Relaxed crystal structures

NiMnO(SO4) (C2/c), relaxed in r2SCAN+U:
{"group": "C2/c", "cell": {"a": 7.875, "b": 7.883, "c": 7.15, "beta": 123.31}, "sites": [["Ni", "4b", 0, 0.5, 0], ["Mn", "4c", 0.25, 0.25, 0], ["S", "4e", 0, 0.1289, 0.25], ["O", "8f", 0.1804, 0.0177, 0.3701], ["O", "8f", 0.0199, 0.2376, 0.0944], ["O", "4e", 0, 0.6143, 0.25]]}

MnWO4 (I41md), relaxed in r2SCAN:
{"group": "I4_1md", "cell": {"a": 6.612, "c": 6.304}, "sites": [["Mn", "4a", 0, 0, 0], ["W", "4a", 0, 0, 0.5144], ["O", "8b", 0, 0.3019, 0.9633], ["O", "8b", 0, 0.3001, 0.518]]}

MnPtO4 (Fdd2), relaxed in r2SCAN+U:
{"group": "Fdd2", "cell": {"a": 8.737, "b": 9.126, "c": 6.026}, "sites": [["Mn", "8a", 0, 0, 0], ["Pt", "8a", 0, 0, 0.5022], ["O", "16b", 0.1386, 0.1647, 0.0126], ["O", "16b", 0.1371, 0.1715, 0.4918]]}

MnSbO3(OH) (P21), relaxed in r2SCAN:
{"group": "P2_1", "cell": {"a": 4.545, "b": 4.949, "c": 6.41, "beta": 90.27}, "sites": [["Mn", "2a", 0.7259, 0, 0.8809], ["Sb", "2a", 0.7462, 0.0218, 0.3882], ["O", "2a", -0.0067, 0.3722, 0.8475], ["O", "2a", 0.4849, 0.6488, 0.8506], ["O", "2a", 0.0202, 0.3432, 0.3861], ["O", "2a", 0.4885, 0.6885, 0.3849], ["H", "2a", 0.808, 0.482, 0.8432]]}

MnFeO3(OH) (P21), relaxed in r2SCAN+U:
{"group": "P2_1", "cell": {"a": 4.347, "b": 4.753, "c": 5.889, "beta": 90.52}, "sites": [["Fe", "2a", 0.7254, 0, 0.8643], ["Mn", "2a", 0.7481, 0.0221, 0.3884], ["O", "2a", 0.002, 0.365, 0.8621], ["O", "2a", 0.4838, 0.6576, 0.8656], ["O", "2a", 0.0169, 0.3422, 0.3792], ["O", "2a", 0.4853, 0.6887, 0.3852], ["H", "2a", 0.8131, 0.4852, 0.8579]]}
